Relaxed structures: Sr2IrGaO6

One point defect at a time was put into Sr2IrGaO6: Sr vacancy; O interstitial. The perfect cell has 30 atoms. Its lattice was held, and the atoms relaxed.

Sr2IrGaO6 (C2/m), spin-polarized, relaxed in r2SCAN:
{"group": "C2/m", "cell": {"a": 9.561, "b": 5.508, "c": 5.571, "beta": 125.58}, "sites": [["Ga", "2a", 0, 0, 0], ["Ir", "2d", 0, 0.5, 0.5], ["O", "4i", 0.2494, 0, 0.2004], ["O", "8j", 0.0255, 0.2502, 0.2759], ["Sr", "4i", 0.25, 0, 0.7486]]}

Sr2IrGaO6 (C2/m), spin-polarized, relaxed in PBEsol:
{"group": "C2/m", "cell": {"a": 9.526, "b": 5.485, "c": 5.565, "beta": 125.63}, "sites": [["Ga", "2a", 0, 0, 0], ["Ir", "2d", 0, 0.5, 0.5], ["O", "4i", 0.2497, 0, 0.1929], ["O", "8j", 0.03, 0.2501, 0.2811], ["Sr", "4i", 0.2499, 0, 0.7475]]}

A neutral Sr vacancy in Sr2IrGaO6 (C2/m), 30-atom cell, spin-polarized, relaxed in r2SCAN (doubtful):
29
Lattice="-3.2412 0 4.531 6.3198 0 4.531 -4.7805 8.262 0" pbc="T T T"
O -0.73 1.435 1.143
Sr -3.211 5.527 1.138
O -0.703 4.134 1.227
Ir -1.616 2.731 2.271
O -2.6 1.416 3.306
O 2.349 1.42 3.303
O -2.558 4.126 3.305
O -2.431 6.842 3.303
Sr -0.053 5.5 3.405
O 4.625 0 3.546
O -0.189 2.833 3.556
O -4.969 5.428 3.556
Ga -3.195 0 4.549
Ga 1.503 2.69 4.512
Ga -3.277 5.571 4.512
O -1.52 0 5.547
O 3.239 2.775 5.516
O -1.541 5.487 5.516
Sr 3.131 0 5.668
Sr -1.672 2.735 5.67
O 0.809 6.827 5.674
O 0.878 1.393 5.817
O 0.837 4.128 5.758
O -3.903 6.869 5.817
Ir -0.089 0 6.783
Ir -0.076 5.531 6.802
O -1.019 4.136 7.836
O -1.061 6.846 7.837
Sr 1.487 2.762 7.936

A neutral Sr vacancy in Sr2IrGaO6 (C2/m), 30-atom cell, spin-polarized, relaxed in PBEsol (doubtful):
29
Lattice="-3.2358 0 4.528 6.2907 0 4.5149 -4.7632 8.2273 0.0066" pbc="T T T"
Sr -3.207 5.497 1.142
O -0.706 1.436 1.159
O -0.671 4.119 1.256
Ir -1.617 2.726 2.267
O -2.62 1.407 3.277
O 2.319 1.422 3.265
O -2.588 4.107 3.273
O -2.444 6.805 3.271
Sr -0.057 5.478 3.402
O 4.581 0 3.578
O -0.226 2.838 3.602
O -4.989 5.39 3.609
Ga -3.18 0 4.549
Ga 1.486 2.673 4.503
Ga -3.277 5.554 4.509
O -1.495 0 5.503
O 3.24 2.767 5.454
O -1.523 5.46 5.46
Sr 3.121 0 5.663
Sr -1.68 2.731 5.664
O 0.822 6.792 5.68
O 0.9 1.381 5.83
O 0.856 4.108 5.778
O -3.863 6.846 5.837
Ir -0.091 0 6.776
Ir -0.089 5.501 6.789
O -1.06 4.121 7.794
O -1.092 6.82 7.798
Sr 1.47 2.749 7.924

A neutral O interstitial in Sr2IrGaO6 (C2/m), 30-atom cell, spin-polarized, relaxed in r2SCAN:
31
Lattice="-3.2412 0 4.531 6.3198 0 4.531 -4.7805 8.262 0" pbc="T T T"
Ga -0.121 0.041 0.136
Sr -3.013 5.464 1.233
O -0.583 1.441 1.25
Ir 3.123 0.021 2.252
Ir -1.563 2.749 2.267
O 1.959 1.16 3.334
O -2.436 4.105 3.334
O -4.66 5.51 3.256
O -2.296 1.396 3.448
O -0.025 2.959 3.423
Sr -0.065 5.481 3.366
O -2.259 6.798 3.383
Sr -4.934 8.148 3.407
O 4.538 0.392 3.573
Ga 1.654 2.737 4.399
Ga -3.167 5.5 4.548
O 1.132 4.294 5.339
Sr 3.043 0.037 5.53
O -6.41 7.968 5.507
O 3.2 2.553 5.606
Sr -1.639 2.681 5.602
O -4.075 4.148 5.587
O -1.554 5.223 5.628
O 0.592 1.428 5.692
O -3.879 6.924 5.659
O 0.523 6.988 5.756
Ir 0.085 5.273 6.676
O -0.49 3.642 7.583
O -1.563 7.241 7.689
Sr 1.716 2.756 7.891
O -0.823 6.117 8.106

A neutral O interstitial in Sr2IrGaO6 (C2/m), 30-atom cell, spin-polarized, relaxed in PBEsol (doubtful):
31
Lattice="-3.2358 0 4.528 6.2907 0 4.5149 -4.7632 8.2273 0.0066" pbc="T T T"
Ga -0.109 0.04 0.146
O -0.555 1.467 1.217
Sr -3.024 5.433 1.252
Ir -1.557 2.745 2.271
O 1.944 1.139 3.306
O -4.648 5.5 3.256
O -2.257 1.372 3.445
O -0.001 2.966 3.383
O -2.452 4.069 3.364
Sr -0.085 5.458 3.356
O -2.245 6.747 3.386
Sr -4.917 8.122 3.409
O 4.518 0.382 3.522
Ga 1.633 2.706 4.406
Ga -3.167 5.479 4.55
O 1.096 4.293 5.317
Sr 3.025 0.042 5.509
O -6.377 7.918 5.504
O 0.587 1.446 5.642
O 3.172 2.538 5.611
Sr -1.615 2.666 5.603
O -4.109 4.163 5.602
O -1.57 5.184 5.641
O -3.863 6.919 5.659
O 0.488 6.973 5.753
Ir 0.072 5.248 6.667
Ir -0.123 0.011 6.764
O -0.476 3.614 7.591
O -1.579 7.21 7.674
Sr 1.71 2.738 7.89
O -0.847 6.079 8.097
